Relaxed structures from a DFT study of the B20 CoSi(001) / 7 atomic planes of N-terminated rock-salt TiN(111) / B20 CoSi(001) junction

They can include metastable forms and reference structures, such as a clean host or a free molecule. Learned potentials proposed many of the starting structures, and made any amorphous part.

The stack (Co100N48Si100Ti36), relaxed in r2SCAN under constraints:
284
Lattice="6.1268 0 0 -3.0634 15.5127 0 0 0 44" pbc="T T F"
Co 4.593 0.258 6.5
Co 1.529 3.361 6.5
Co 4.593 6.463 6.5
Co 1.529 9.566 6.5
Co -1.534 12.669 6.5
Si 3.638 2.454 6.55
Si 0.574 5.556 6.55
Si 3.638 8.659 6.55
Si 0.574 11.761 6.55
Si -2.489 14.864 6.55
Co 2.17 0.901 7.418
Si -0.002 1.873 7.373
Co 5.233 4.003 7.418
Si 3.061 4.975 7.373
Co 2.17 7.106 7.418
Si -0.002 8.078 7.373
Co -0.894 10.209 7.418
Si 3.061 11.18 7.373
Co 2.17 13.311 7.418
Si -0.002 14.283 7.373
Co 3.066 3.1 8.7
Co 0.002 6.203 8.7
Co 3.066 9.305 8.7
Co 0.002 12.408 8.7
Co -3.061 15.511 8.7
Si 4.021 0.905 8.75
Si 0.958 4.007 8.75
Si 4.021 7.11 8.75
Si 0.958 10.213 8.75
Si -2.106 13.315 8.75
Si 1.534 1.486 9.572
Co 5.489 2.458 9.617
Si 4.597 4.589 9.572
Co 2.425 5.56 9.617
Si 1.534 7.691 9.572
Co -0.638 8.663 9.617
Si -1.53 10.794 9.572
Co 2.425 11.765 9.617
Si 1.534 13.896 9.572
Co -0.638 14.868 9.617
Co 4.583 0.239 10.915
Si 3.631 2.434 10.922
Co 1.516 3.357 10.884
Si 0.572 5.558 10.928
Co 4.598 6.479 10.888
Co 1.528 9.594 10.92
Co -1.547 12.665 10.935
Si 3.638 8.681 10.957
Si 0.57 11.771 10.987
Si -2.498 14.835 10.964
Si 3.069 4.981 11.741
Co 2.16 0.874 11.791
Si -0.006 1.862 11.765
Co 5.237 3.997 11.781
Co 2.182 7.118 11.795
Si 0.014 8.1 11.765
Si 3.055 11.186 11.794
Si -0.012 14.269 11.8
Co -0.897 10.231 11.853
Co 2.173 13.284 11.867
Co 3.092 3.109 13
Co 0.037 6.202 13.049
Si 4.005 0.938 13.147
Si 0.972 3.996 13.104
Si 4.042 7.105 13.107
Co 3.075 9.358 13.118
Co 3.057 15.503 13.103
Si 0.964 10.288 13.248
Co -0.009 12.433 13.154
Si -2.148 13.262 13.283
Si 1.569 1.472 13.94
Si 4.589 4.55 13.939
Co 5.475 2.466 13.989
Co 2.462 5.547 13.976
Si 1.567 7.664 13.971
Co -0.607 8.629 13.958
Si 1.51 13.885 14.04
Si -1.522 10.787 14.056
Co -0.679 14.866 14.071
Co 2.348 11.811 14.435
Co 1.595 3.284 15.149
Co 4.564 0.318 15.227
Co 4.64 6.439 15.187
Si 0.617 5.51 15.273
Si 3.655 8.578 15.311
Co 1.554 9.494 15.282
Si -2.57 14.93 15.348
Co -1.512 12.588 15.472
Si 0.587 11.742 15.995
Si 0.049 1.937 16.128
Si 3.728 2.339 16.076
Co 5.271 4.031 16.107
Si 0.113 7.846 16.143
Co -0.827 9.936 16.118
Si 3.048 4.773 16.155
Si -0.052 14.265 16.172
Co 2.326 6.98 16.307
Co 2.029 0.847 16.361
Si 3.22 10.823 16.489
Co 2.146 13.589 16.527
N -2.37 12.242 17.614
N 0.787 1.786 17.746
N 0.818 7.259 17.697
N -0.715 14.861 17.724
N 2.394 4.552 17.817
N 3.781 7.159 17.83
N 2.39 9.854 17.805
N 0.855 12.264 17.751
N 3.804 1.932 17.853
N -0.705 4.579 17.893
N 2.321 14.849 17.908
N -0.737 9.748 17.953
Ti 0.808 3.707 18.722
Ti 3.906 3.691 18.811
Ti -0.806 6.313 18.781
Ti 3.864 8.883 18.839
Ti -0.73 11.472 18.819
Ti -2.297 13.988 18.843
Ti 5.356 1.014 18.902
Ti 2.329 6.316 18.868
Ti 0.817 8.965 18.879
Ti 0.817 14.016 18.903
Ti 2.331 1.078 18.951
Ti 2.311 11.46 19.003
N 0.781 0.198 20.134
N 3.848 0.213 20.149
N 2.323 2.834 20.106
N 5.412 2.805 20.099
N 0.806 5.413 20.076
N 3.862 5.43 20.099
N -0.726 7.998 20.104
N 2.326 8.02 20.106
N 0.797 10.618 20.148
N 3.869 10.604 20.149
N -0.752 13.164 20.13
N 2.327 13.175 20.158
Ti 0.787 1.969 21.312
Ti 3.876 1.957 21.324
Ti 2.341 4.518 21.298
Ti -0.719 4.565 21.295
Ti 0.805 7.141 21.32
Ti 3.852 7.137 21.34
Ti -0.734 9.77 21.285
Ti 2.333 9.676 21.381
Ti -2.265 12.315 21.365
Ti 0.789 12.317 21.363
Ti -0.752 14.922 21.351
Ti 2.306 14.875 21.362
N 2.33 1.112 22.538
N 5.37 1.132 22.536
N 0.808 3.713 22.501
N 3.866 3.729 22.523
N -0.731 6.265 22.513
N 2.348 6.279 22.549
N 0.816 8.829 22.53
N 3.85 8.846 22.534
N -0.735 11.439 22.567
N 2.322 11.467 22.585
N -2.276 14.013 22.58
N 0.783 14.032 22.595
Ti -0.705 7.998 23.643
Ti 2.332 2.845 23.73
Ti 0.725 0.234 23.847
Ti 5.41 2.913 23.762
Ti 0.783 5.428 23.761
Ti 3.91 5.469 23.846
Ti 0.763 10.494 23.76
Ti 3.854 10.55 23.818
Ti -0.728 13.138 23.824
Ti 3.813 0.229 23.866
Ti 2.329 7.971 23.945
Ti 2.403 13.123 24.001
N 2.307 9.715 24.726
N 0.828 1.997 24.758
N -0.725 4.573 24.752
N -0.809 14.922 24.818
N 2.269 14.914 24.765
N 3.881 2.125 24.919
N 2.298 4.562 24.936
N 0.742 7.146 24.933
N -0.799 9.605 24.862
N -2.159 12.277 24.871
N 4.016 7.204 25.022
N 0.792 12.172 25.009
Co -0.592 5.86 26.122
Si -1.649 8.616 26.155
Co 2.627 3.139 26.36
Co -0.79 12.433 26.381
Si 0.867 1.666 26.526
Si 1.639 5.168 26.5
Si 1.466 11.518 26.543
Si -1.436 14.651 26.49
Si 4.59 1.957 26.556
Co 2.429 9.419 26.556
Co 2.5 15.363 26.57
Si 0.899 7.726 26.706
Co 3.051 6.819 27.305
Si 3.899 10.958 27.345
Co 0.057 3.679 27.401
Si 4.039 4.699 27.356
Co -0.036 9.847 27.352
Si 0.828 14.044 27.399
Co 2.99 0.639 27.548
Co 3.006 13.054 27.482
Co 0.834 5.991 28.501
Si -1.215 6.874 28.59
Co 3.931 8.989 28.58
Co 0.787 12.123 28.647
Si 4.917 0.62 28.733
Co 3.951 2.817 28.652
Si 1.85 3.66 28.673
Si 1.776 9.902 28.711
Si -1.278 13.053 28.727
Co -2.206 15.232 28.709
Si 2.365 7.418 29.436
Si -0.643 4.317 29.496
Co 3.28 5.283 29.534
Si -0.7 10.493 29.493
Si 2.337 1.222 29.571
Co 0.197 2.184 29.639
Co 0.185 8.371 29.592
Co 3.242 11.461 29.587
Si 2.358 13.617 29.561
Co 0.189 14.59 29.625
Co -0.674 6.184 30.814
Co 2.375 9.269 30.848
Si 4.476 2.185 30.913
Co 2.38 3.107 30.87
Si 1.428 5.297 30.864
Si 4.471 8.368 30.881
Si 1.402 11.47 30.904
Co -0.697 12.377 30.866
Si -1.662 14.581 30.923
Co 2.366 15.498 30.891
Si 0.843 1.611 31.747
Si 3.915 4.711 31.71
Co 3.013 6.829 31.743
Si 0.844 7.794 31.715
Si 3.901 10.894 31.725
Si 0.835 14.006 31.745
Co 3.008 0.634 31.78
Co -0.044 3.756 31.762
Co -0.057 9.926 31.766
Co 3 13.024 31.775
Si 4.865 0.625 33.105
Co 3.91 2.82 33.055
Si 1.802 3.728 33.105
Co 0.847 5.923 33.055
Si -1.262 6.83 33.105
Co 3.91 9.026 33.055
Si 1.802 9.933 33.105
Co 0.847 12.128 33.055
Si -1.262 13.035 33.105
Co -2.217 15.231 33.055
Si 2.378 1.206 33.927
Si -0.685 4.309 33.927
Si 2.378 7.411 33.927
Si -0.685 10.514 33.927
Si 2.378 13.616 33.927
Co 0.206 2.178 33.972
Co 3.27 5.28 33.972
Co 0.206 8.383 33.972
Co 3.27 11.486 33.972
Co 0.206 14.588 33.972
Si 4.482 2.174 35.305
Co 2.374 3.081 35.254
Si 1.419 5.276 35.305
Co -0.69 6.184 35.254
Si -1.645 8.379 35.305
Co 2.374 9.286 35.254
Si 1.419 11.482 35.305
Co -0.69 12.389 35.254
Si -1.645 14.584 35.305
Co 2.374 15.491 35.254
Si 0.842 1.593 36.127
Si 3.906 4.695 36.127
Si 0.842 7.798 36.127
Si 3.906 10.9 36.127
Si 0.842 14.003 36.127
Co 3.014 0.621 36.172
Co -0.049 3.723 36.172
Co 3.014 6.826 36.172
Co -0.049 9.929 36.172
Co 3.014 13.031 36.172

The stack (Co100N48Si100Ti36), relaxed in r2SCAN under constraints:
284
Lattice="6.1268 0 0 -3.0634 15.5127 0 0 0 44" pbc="T T F"
Co 4.593 0.258 6.5
Co 1.529 3.361 6.5
Co 4.593 6.463 6.5
Co 1.529 9.566 6.5
Co -1.534 12.669 6.5
Si 3.638 2.454 6.55
Si 0.574 5.556 6.55
Si 3.638 8.659 6.55
Si 0.574 11.761 6.55
Si -2.489 14.864 6.55
Co 2.17 0.901 7.418
Si -0.002 1.873 7.373
Co 5.233 4.003 7.418
Si 3.061 4.975 7.373
Co 2.17 7.106 7.418
Si -0.002 8.078 7.373
Co -0.894 10.209 7.418
Si 3.061 11.18 7.373
Co 2.17 13.311 7.418
Si -0.002 14.283 7.373
Co 3.066 3.1 8.7
Co 0.002 6.203 8.7
Co 3.066 9.305 8.7
Co 0.002 12.408 8.7
Co -3.061 15.511 8.7
Si 4.021 0.905 8.75
Si 0.958 4.007 8.75
Si 4.021 7.11 8.75
Si 0.958 10.213 8.75
Si -2.106 13.315 8.75
Si 1.534 1.486 9.572
Co 5.489 2.458 9.617
Si 4.597 4.589 9.572
Co 2.425 5.56 9.617
Si 1.534 7.691 9.572
Co -0.638 8.663 9.617
Si -1.53 10.794 9.572
Co 2.425 11.765 9.617
Si 1.534 13.896 9.572
Co -0.638 14.868 9.617
Co 4.586 0.237 10.914
Si 3.633 2.436 10.929
Co 1.525 3.358 10.89
Si 0.571 5.562 10.923
Co 4.595 6.479 10.889
Co 1.527 9.596 10.92
Co -1.546 12.665 10.937
Si 3.636 8.684 10.957
Si 0.571 11.772 10.989
Si -2.496 14.833 10.963
Si 3.066 4.979 11.745
Co 2.164 0.875 11.792
Si -0.005 1.857 11.757
Co 5.23 3.998 11.774
Co 2.178 7.122 11.792
Si 0.011 8.106 11.763
Si 3.055 11.188 11.796
Si -0.011 14.263 11.798
Co -0.898 10.234 11.855
Co 2.174 13.284 11.87
Co 3.092 3.09 13.043
Co 0.033 6.208 13.043
Si 4.011 0.899 13.139
Si 0.965 4.014 13.079
Si 4.035 7.117 13.104
Co 3.073 9.363 13.12
Co 3.062 15.491 13.106
Co -0.005 12.433 13.158
Si 0.963 10.288 13.25
Si -2.144 13.265 13.291
Si 1.543 1.468 13.924
Si 4.597 4.579 13.914
Co 5.474 2.456 13.979
Co 2.451 5.561 13.963
Si 1.561 7.669 13.969
Co -0.611 8.634 13.958
Si -1.522 10.794 14.062
Si 1.524 13.88 14.054
Co -0.67 14.875 14.074
Co 2.353 11.803 14.438
Co 1.538 3.307 15.116
Co 4.569 0.305 15.247
Co 4.626 6.442 15.185
Si 0.597 5.508 15.273
Si 3.65 8.575 15.31
Co 1.55 9.489 15.287
Si -2.533 14.977 15.377
Si 3.646 2.467 15.459
Co -1.507 12.601 15.478
Si 0.588 11.74 15.997
Co 5.236 4.011 16.08
Si 0.105 7.839 16.145
Co -0.83 9.934 16.123
Si 0.027 1.927 16.163
Si 3.009 4.777 16.17
Si -0.051 14.282 16.185
Co 2.312 6.97 16.302
Co 2.184 0.973 16.438
Si 3.214 10.805 16.494
Co 2.161 13.59 16.509
N -2.378 12.211 17.621
N 0.805 7.223 17.694
N -0.708 14.823 17.745
N 0.787 1.778 17.757
N 2.375 4.489 17.817
N 3.772 7.115 17.824
N 2.386 9.817 17.807
N 0.857 12.232 17.755
N 3.777 1.824 17.872
N -0.723 4.515 17.88
N 2.322 14.805 17.917
N -0.742 9.7 17.953
Ti 3.892 3.579 18.762
Ti 0.791 3.668 18.755
Ti -0.819 6.253 18.77
Ti 3.856 8.837 18.84
Ti -0.734 11.427 18.803
Ti -2.296 13.951 18.849
Ti 5.326 0.977 18.885
Ti 2.322 6.261 18.853
Ti 0.813 8.918 18.888
Ti 0.814 13.966 18.915
Ti 2.346 1.039 18.97
Ti 2.304 11.415 19.009
N 0.775 0.152 20.148
N 2.311 2.785 20.114
N 5.396 2.756 20.094
N 0.793 5.371 20.07
N 3.848 5.38 20.09
N -0.737 7.949 20.101
N 2.32 7.971 20.102
N 0.79 10.573 20.148
N 3.865 10.558 20.149
N -0.754 13.117 20.137
N 3.843 0.159 20.168
N 2.328 13.128 20.166
Ti 0.768 1.914 21.318
Ti 3.867 1.915 21.33
Ti -0.738 4.518 21.288
Ti 2.336 4.47 21.294
Ti 0.797 7.087 21.314
Ti 3.844 7.098 21.334
Ti -0.739 9.725 21.284
Ti 2.326 9.631 21.382
Ti -2.268 12.267 21.363
Ti 0.785 12.265 21.367
Ti 2.299 14.826 21.373
Ti -0.761 14.866 21.37
N 2.322 1.064 22.545
N 5.363 1.085 22.543
N 0.798 3.667 22.498
N 3.857 3.684 22.525
N -0.74 6.218 22.508
N 2.339 6.232 22.544
N 0.807 8.781 22.529
N 3.843 8.797 22.532
N -0.74 11.39 22.571
N 2.317 11.417 22.588
N -2.281 13.964 22.585
N 0.778 13.984 22.601
Ti -0.715 7.95 23.642
Ti 2.323 2.8 23.732
Ti 5.402 2.868 23.761
Ti 0.774 5.381 23.761
Ti 3.9 5.421 23.839
Ti 0.757 10.445 23.767
Ti 3.846 10.503 23.816
Ti -0.733 13.088 23.831
Ti 0.721 0.191 23.854
Ti 3.811 0.185 23.878
Ti 2.32 7.924 23.939
Ti 2.399 13.078 23.994
N 2.301 9.664 24.727
N 0.82 1.953 24.761
N -0.734 4.529 24.75
N -0.816 14.875 24.824
N 2.264 14.864 24.77
N 3.873 2.082 24.922
N 2.289 4.518 24.936
N 0.735 7.098 24.931
N -0.805 9.555 24.863
N -2.166 12.226 24.873
N 4.008 7.157 25.017
N 0.785 12.123 25.012
Co -0.601 5.817 26.12
Si -1.658 8.567 26.155
Co 2.62 3.095 26.362
Co -0.796 12.388 26.385
Si 0.859 1.622 26.53
Si 1.631 5.124 26.501
Si 1.46 11.473 26.546
Si -1.445 14.605 26.494
Si 4.582 1.914 26.559
Co 2.421 9.373 26.558
Co 2.492 15.319 26.573
Si 0.891 7.68 26.705
Co 3.043 6.775 27.309
Si 3.89 10.914 27.344
Co 0.05 3.636 27.402
Si 4.031 4.656 27.357
Co -0.044 9.801 27.353
Si 0.82 13.999 27.402
Co 2.999 13.011 27.486
Co 2.982 0.595 27.55
Co 0.825 5.947 28.503
Si -1.222 6.831 28.591
Co 3.923 8.945 28.582
Co 0.781 12.078 28.65
Si 4.909 0.577 28.736
Co 3.943 2.774 28.654
Si 1.842 3.618 28.675
Si 1.768 9.858 28.713
Si -1.285 13.008 28.729
Co -2.214 15.189 28.711
Si 2.357 7.374 29.438
Si -0.65 4.274 29.498
Co 3.272 5.239 29.536
Si -0.707 10.449 29.494
Si 2.329 1.178 29.574
Co 0.19 2.14 29.64
Co 0.177 8.327 29.593
Co 3.234 11.416 29.588
Si 2.351 13.573 29.564
Co 0.181 14.546 29.627
Co -0.682 6.141 30.816
Si 4.468 2.142 30.915
Co 2.372 3.064 30.872
Si 1.42 5.254 30.866
Si 4.463 8.324 30.883
Co 2.367 9.226 30.85
Si 1.394 11.426 30.906
Co -0.705 12.333 30.869
Si -1.669 14.537 30.926
Co 2.359 15.455 30.893
Si 0.835 1.568 31.749
Si 3.907 4.668 31.712
Co 3.006 6.785 31.745
Si 0.836 7.751 31.717
Si 3.893 10.85 31.726
Si 0.827 13.963 31.748
Co 3 0.59 31.782
Co -0.051 3.713 31.764
Co -0.065 9.883 31.768
Co 2.993 12.98 31.777
Si 4.858 0.582 33.107
Co 3.903 2.777 33.057
Si 1.795 3.684 33.107
Co 0.839 5.88 33.057
Si -1.269 6.787 33.107
Co 3.903 8.982 33.057
Si 1.795 9.889 33.107
Co 0.839 12.085 33.057
Si -1.269 12.992 33.107
Co -2.224 15.187 33.057
Si 2.371 1.163 33.929
Si -0.692 4.266 33.929
Si 2.371 7.368 33.929
Si -0.692 10.471 33.929
Si 2.371 13.573 33.929
Co 0.199 2.135 33.974
Co 3.262 5.237 33.974
Co 0.199 8.34 33.974
Co 3.262 11.442 33.974
Co 0.199 14.545 33.974
Si 4.475 2.131 35.307
Co 2.366 3.038 35.257
Si 1.411 5.233 35.307
Co -0.697 6.14 35.257
Si 4.475 8.336 35.307
Co 2.366 9.243 35.257
Si 1.411 11.438 35.307
Co -0.697 12.345 35.257
Si -1.652 14.541 35.307
Co 2.366 15.448 35.257
Si 0.835 1.549 36.129
Si 3.898 4.652 36.129
Si 0.835 7.755 36.129
Si 3.898 10.857 36.129
Si 0.835 13.96 36.129
Co 3.007 0.578 36.174
Co -0.057 3.68 36.174
Co 3.007 6.783 36.174
Co -0.057 9.885 36.174
Co 3.007 12.988 36.174

The stack (Co99N48Si99Ti36), relaxed in r2SCAN under constraints:
282
Lattice="6.1268 0 0 -3.0634 15.5127 0 0 0 44" pbc="T T F"
Co 4.593 0.258 6.5
Co 1.529 3.361 6.5
Co 4.593 6.463 6.5
Co 1.529 9.566 6.5
Co -1.534 12.669 6.5
Si 3.638 2.454 6.55
Si 0.574 5.556 6.55
Si 3.638 8.659 6.55
Si 0.574 11.761 6.55
Si -2.489 14.864 6.55
Co 2.17 0.901 7.418
Si -0.002 1.873 7.373
Co 5.233 4.003 7.418
Si 3.061 4.975 7.373
Co 2.17 7.106 7.418
Si -0.002 8.078 7.373
Co -0.894 10.209 7.418
Si 3.061 11.18 7.373
Co 2.17 13.311 7.418
Si -0.002 14.283 7.373
Co 3.066 3.1 8.7
Co 0.002 6.203 8.7
Co 3.066 9.305 8.7
Co 0.002 12.408 8.7
Co -3.061 15.511 8.7
Si 4.021 0.905 8.75
Si 0.958 4.007 8.75
Si 4.021 7.11 8.75
Si 0.958 10.213 8.75
Si -2.106 13.315 8.75
Si 1.534 1.486 9.572
Co 5.489 2.458 9.617
Si 4.597 4.589 9.572
Co 2.425 5.56 9.617
Si 1.534 7.691 9.572
Co -0.638 8.663 9.617
Si -1.53 10.794 9.572
Co 2.425 11.765 9.617
Si 1.534 13.896 9.572
Co -0.638 14.868 9.617
Co 4.582 0.298 10.907
Co 1.518 3.368 10.939
Co 4.588 6.432 10.917
Si 3.638 8.606 10.938
Co 1.518 9.546 10.886
Si 0.566 11.752 10.912
Co -1.538 12.677 10.874
Si -2.502 14.89 10.933
Si 3.634 2.494 10.998
Si 0.574 5.534 10.997
Si 3.066 11.17 11.728
Si 0.003 14.312 11.736
Co 2.151 0.94 11.822
Si -0.025 1.914 11.806
Si 3.07 4.966 11.823
Co 2.197 7.065 11.842
Si 0.001 8.054 11.785
Co -0.89 10.181 11.782
Co 2.166 13.321 11.77
Co 5.234 3.999 11.931
Co 3.105 9.297 13
Co 0.01 12.416 13.009
Co 6.111 0.04 13.067
Co 0.011 6.247 13.123
Si 0.968 10.199 13.063
Si -2.109 13.317 13.062
Si 4.001 0.984 13.181
Co 3.047 3.164 13.195
Si 0.913 4.041 13.335
Si 4.034 7.071 13.341
Si -1.554 10.764 13.913
Co 2.43 11.769 13.926
Si 1.531 13.886 13.928
Co -0.642 14.846 13.904
Si 1.504 1.486 13.971
Si 1.595 7.6 14.049
Co 2.464 5.55 14.092
Co -0.671 8.653 14.079
Si 4.604 4.66 14.23
Co 5.348 2.499 14.309
Co 1.642 9.538 15.059
Co -1.542 12.678 15.133
Co 4.556 0.212 15.218
Si 0.579 11.764 15.214
Si -2.518 14.798 15.252
Co 1.463 3.191 15.408
Co -1.034 6.517 15.596
Si 3.576 2.515 15.785
Si 3.671 8.59 15.932
Co 2.165 0.67 16.034
Si 1.301 5.561 15.982
Co -0.893 10.327 16.07
Si 2.997 11.036 16.107
Si 0.034 14.094 16.072
Si 0.243 8.314 16.165
Co 2.271 13.238 16.245
Si 0.048 1.528 16.324
Co -0.537 4.3 16.485
N 0.578 3.039 17.449
N 3.743 3.136 17.492
N -1.006 5.805 17.502
N 2.049 5.766 17.575
N 0.705 13.565 17.632
N 5.31 0.665 17.665
N 3.613 8.296 17.701
N 2.265 10.913 17.749
N 0.595 8.283 17.835
N -0.844 10.942 17.816
N -2.49 13.494 17.751
N 2.176 0.558 17.858
Ti 2.147 2.336 18.542
Ti 3.636 4.886 18.519
Ti 0.583 4.884 18.738
Ti -0.956 7.366 18.745
Ti 2.147 7.467 18.743
Ti 3.774 10.043 18.729
Ti 0.683 10.111 18.723
Ti -0.931 12.638 18.749
Ti 5.21 2.301 18.816
Ti 2.208 12.671 18.814
Ti -2.416 15.208 18.758
Ti 0.665 15.29 18.766
N 2.13 4.019 19.9
N 5.191 4.039 19.92
N 3.656 6.57 19.947
N 0.633 1.465 19.995
N 3.7 1.477 19.975
N 0.589 6.572 19.978
N -0.915 9.169 20.032
N 2.159 9.196 20.03
N 0.634 11.78 20.023
N 3.71 11.78 20.042
N -0.879 14.366 20.003
N 2.169 14.392 20.017
Ti 3.692 3.189 21.136
Ti 2.143 5.775 21.146
Ti 2.158 0.621 21.178
Ti 5.242 0.567 21.226
Ti 0.611 3.16 21.184
Ti -0.934 5.694 21.183
Ti 0.583 8.291 21.221
Ti 3.681 8.342 21.234
Ti 2.162 10.928 21.233
Ti -2.406 13.534 21.228
Ti 0.636 13.508 21.213
Ti -0.913 10.911 21.254
N 2.153 2.312 22.383
N 5.23 2.323 22.419
N 0.597 4.868 22.369
N 3.684 4.857 22.379
N 2.146 7.45 22.409
N -0.928 7.473 22.433
N 0.616 10.031 22.437
N 2.171 12.649 22.428
N -0.915 12.665 22.424
N -2.427 15.28 22.43
N 0.639 15.263 22.401
N 3.692 10.046 22.462
Ti 2.168 4.034 23.505
Ti 3.658 6.537 23.599
Ti -0.887 14.448 23.646
Ti 2.165 14.385 23.635
Ti 0.662 1.488 23.73
Ti 3.665 1.464 23.65
Ti 0.607 6.585 23.664
Ti 2.145 9.153 23.673
Ti 0.552 11.774 23.741
Ti 3.638 11.755 23.736
Ti 5.212 4.009 23.785
Ti -0.851 9.166 23.835
N 2.165 0.616 24.63
N -0.932 5.739 24.589
N -0.962 10.928 24.649
N 0.657 13.533 24.644
N 2.072 5.632 24.699
N 0.728 8.295 24.729
N 2.081 10.934 24.692
N 5.185 0.597 24.821
N 3.626 3.184 24.795
N -2.414 13.664 24.805
N 0.764 3.247 24.878
N 3.678 8.19 24.87
Co 2.315 1.886 26.01
Si 1.242 4.656 26.011
Co 2.092 8.453 26.247
Co 2.456 14.682 26.25
Si 4.53 1.198 26.39
Co -0.812 5.444 26.424
Si 4.347 7.538 26.404
Si 1.45 10.67 26.364
Si 0.697 13.201 26.416
Si -1.707 13.493 26.442
Co -0.736 11.387 26.452
Si 3.783 3.758 26.567
Si 0.806 0.731 27.24
Co -0.192 2.848 27.191
Co 2.853 5.87 27.243
Si 0.657 6.982 27.213
Si 3.717 10.066 27.272
Co -0.118 15.218 27.285
Co -0.234 9.076 27.359
Co 2.812 12.174 27.426
Co 3.719 2.014 28.39
Si 1.675 2.905 28.464
Co 0.689 5.018 28.457
Co 3.673 8.145 28.516
Co -2.352 14.354 28.532
Si 4.665 5.924 28.586
Si 1.609 9.074 28.602
Co 0.681 11.254 28.588
Si -1.387 12.155 28.614
Si 1.675 15.198 28.556
Si 5.25 3.445 29.318
Si 2.243 0.342 29.379
Co 0.039 1.31 29.414
Si 2.186 6.519 29.371
Si -0.883 9.639 29.437
Co 3.07 4.396 29.475
Co -0.001 7.484 29.463
Co 3.075 10.611 29.502
Si 2.16 12.757 29.45
Co 0.019 13.72 29.519
Si 4.312 1.323 30.744
Co 2.21 2.21 30.694
Co -0.867 5.295 30.728
Co 2.188 8.401 30.745
Si 1.228 4.394 30.76
Si 4.287 7.494 30.781
Si 1.224 10.604 30.802
Co -0.875 11.52 30.769
Si -1.829 13.72 30.793
Co 2.202 14.643 30.75
Si 0.673 0.736 31.59
Co -0.229 2.854 31.622
Si 3.729 3.819 31.596
Co 2.827 5.952 31.646
Si 0.659 6.918 31.603
Si 3.72 10.03 31.624
Si 0.664 13.147 31.627
Co -0.223 15.294 31.642
Co -0.242 9.048 31.653
Co 2.829 12.169 31.659
Co 3.731 1.947 32.934
Co 0.668 5.05 32.934
Co 3.731 8.152 32.934
Co 0.668 11.255 32.934
Co -2.396 14.357 32.934
Si 1.623 2.854 32.984
Si 4.686 5.957 32.984
Si 1.623 9.059 32.984
Si -1.441 12.162 32.984
Si 1.623 15.264 32.984
Si 2.199 0.333 33.806
Si 5.263 3.436 33.806
Si 2.199 6.538 33.806
Si -0.864 9.641 33.806
Si 2.199 12.743 33.806
Co 0.027 1.305 33.851
Co 3.091 4.407 33.851
Co 0.027 7.51 33.851
Co 3.091 10.612 33.851
Co 0.027 13.715 33.851
Co 2.195 2.208 35.134
Co -0.869 5.31 35.134
Co 2.195 8.413 35.134
Co -0.869 11.515 35.134
Co 2.195 14.618 35.134
Si 4.303 1.301 35.184
Si 1.239 4.403 35.184
Si 4.303 7.506 35.184
Si 1.239 10.608 35.184
Si -1.824 13.711 35.184
Si 0.663 0.719 36.006
Si 3.727 3.822 36.006
Si 0.663 6.925 36.006
Si 3.727 10.027 36.006
Si 0.663 13.13 36.006
Co -0.228 2.85 36.051
Co 2.835 5.953 36.051
Co -0.228 9.055 36.051
Co 2.835 12.158 36.051
Co -0.228 15.26 36.051
